Relaxed structures: Fm-3m TiN(100) on Pnnm FeSe2(101)

4 cells of TiN(100) on 1 of FeSe2(101), with [01-1] along [010]; the film is strained by −0.4% and −4.0% in the plane and +0.9% along its normal. The learned potential PET-MAD placed the film on the substrate, for up to three pairs of terminations. DFT then relaxed up to 6 Å on each side of the interface, with the rest of the substrate held and the rest of the film rigid, and the same atoms of each slab alone.

The interface (16 Fe, 24 N, 32 Se and 24 Ti atoms), relaxed in r2SCAN+rVV10:
96
Lattice="5.745 0 0 0 5.9593 0 0 0 48" pbc="T T F"
Se 2.106 2.134 6.807
Se 0.755 5.115 6.805
Fe 2.791 0.012 7.531
Fe 0.078 2.991 7.529
Se 4.98 0.79 7.906
Se 3.631 3.77 7.904
Se 2.111 0.094 9.655
Se 0.758 3.074 9.654
Fe 0.002 0.926 10.216
Fe 2.87 3.907 10.216
Se 3.629 1.742 10.829
Se 4.986 4.72 10.83
Se 0.75 0.949 12.464
Se 2.122 3.929 12.464
Fe 2.873 1.764 13.074
Fe 0 4.744 13.074
Se 4.995 2.579 13.684
Se 3.623 5.559 13.684
Se 2.122 1.788 15.323
Se 0.75 4.768 15.323
Fe 0 2.603 15.933
Fe 2.873 5.583 15.933
Se 4.995 0.439 16.543
Se 3.623 3.418 16.543
Se 0.75 2.627 18.182
Se 2.122 5.607 18.182
Fe 0 0.463 18.792
Fe 2.873 3.442 18.792
Se 3.623 1.278 19.402
Se 4.995 4.257 19.402
Se 0.75 0.487 21.041
Se 2.122 3.466 21.041
Fe 2.873 1.302 21.651
Fe 0 4.281 21.651
Se 4.995 2.117 22.262
Se 3.623 5.096 22.262
Se 2.119 1.314 23.894
Se 0.755 4.293 23.893
Fe 0.003 2.124 24.507
Fe 2.871 5.104 24.508
Se 3.641 2.965 25.091
Se 4.978 5.944 25.091
Se 0.807 2.197 26.791
Se 2.069 5.177 26.791
Fe 5.695 0.034 27.246
Fe 2.926 3.013 27.247
Se 3.658 0.921 27.918
Se 4.964 3.9 27.919
N 1.438 2.272 30.433
N 1.451 5.252 30.433
Ti 0.016 0.784 30.534
Ti 2.898 0.785 30.478
N 4.32 2.273 30.542
Ti 2.874 3.763 30.534
Ti 5.735 3.765 30.478
N 4.314 5.253 30.542
N 0.013 0.777 32.562
N 2.877 0.777 32.577
Ti 1.444 2.271 32.611
Ti 4.317 2.264 32.615
N 0.012 3.756 32.577
N 2.876 3.757 32.562
Ti 4.317 5.244 32.615
Ti 1.446 5.25 32.611
Ti 0.01 0.774 34.697
Ti 2.883 0.775 34.7
Ti 0.007 3.754 34.7
Ti 2.88 3.753 34.697
N 1.445 2.264 34.751
N 4.317 2.265 34.758
N 1.445 5.244 34.751
N 4.317 5.245 34.758
N 0.01 0.774 36.85
N 2.882 0.774 36.85
N 0.01 3.753 36.85
N 2.882 3.753 36.85
Ti 1.445 2.265 36.882
Ti 4.317 2.265 36.882
Ti 1.445 5.245 36.882
Ti 4.317 5.245 36.882
Ti 0.006 0.773 38.972
Ti 2.879 0.773 38.972
N 1.444 2.263 38.995
N 4.317 2.263 38.995
Ti 0.006 3.753 38.972
Ti 2.879 3.753 38.972
N 1.444 5.242 38.995
N 4.317 5.242 38.995
Ti 1.445 2.262 40.997
Ti 4.317 2.262 40.997
Ti 1.445 5.242 40.997
Ti 4.317 5.242 40.997
N 0.009 0.774 41.205
N 2.881 0.774 41.205
N 0.009 3.754 41.205
N 2.881 3.754 41.205

The strained slab of Fm-3m TiN(100) alone (24 N and 24 Ti atoms), relaxed in r2SCAN+rVV10:
48
Lattice="5.745 0 0 0 5.9593 0 0 0 24" pbc="T T F"
N 1.448 2.226 6.612
N 4.32 2.226 6.612
N 1.448 5.206 6.612
N 4.32 5.206 6.612
Ti 0.011 0.736 6.803
Ti 2.884 0.736 6.803
Ti 0.012 3.716 6.803
Ti 2.884 3.716 6.803
N 0.011 0.736 8.789
N 2.884 0.736 8.789
Ti 1.448 2.226 8.835
Ti 4.32 2.226 8.835
N 0.012 3.716 8.789
N 2.884 3.716 8.789
Ti 1.448 5.206 8.835
Ti 4.32 5.206 8.834
Ti 0.012 0.737 10.888
Ti 2.884 0.737 10.888
Ti 0.012 3.716 10.888
Ti 2.885 3.716 10.888
N 1.448 2.226 10.963
N 4.321 2.226 10.963
N 1.448 5.206 10.963
N 4.321 5.206 10.963
N 0.013 0.736 13.052
N 2.885 0.736 13.052
Ti 1.448 2.227 13.084
Ti 4.32 2.227 13.084
N 0.013 3.716 13.052
N 2.885 3.716 13.052
Ti 1.448 5.207 13.084
Ti 4.32 5.207 13.084
Ti 0.009 0.735 15.175
Ti 2.882 0.735 15.175
N 1.447 2.225 15.197
N 4.32 2.225 15.197
Ti 0.009 3.715 15.175
Ti 2.882 3.715 15.175
N 1.447 5.205 15.197
N 4.32 5.205 15.197
Ti 1.447 2.224 17.2
Ti 4.32 2.224 17.2
Ti 1.447 5.204 17.2
Ti 4.32 5.204 17.2
N 0.012 0.737 17.407
N 2.884 0.737 17.407
N 0.012 3.716 17.407
N 2.884 3.716 17.407
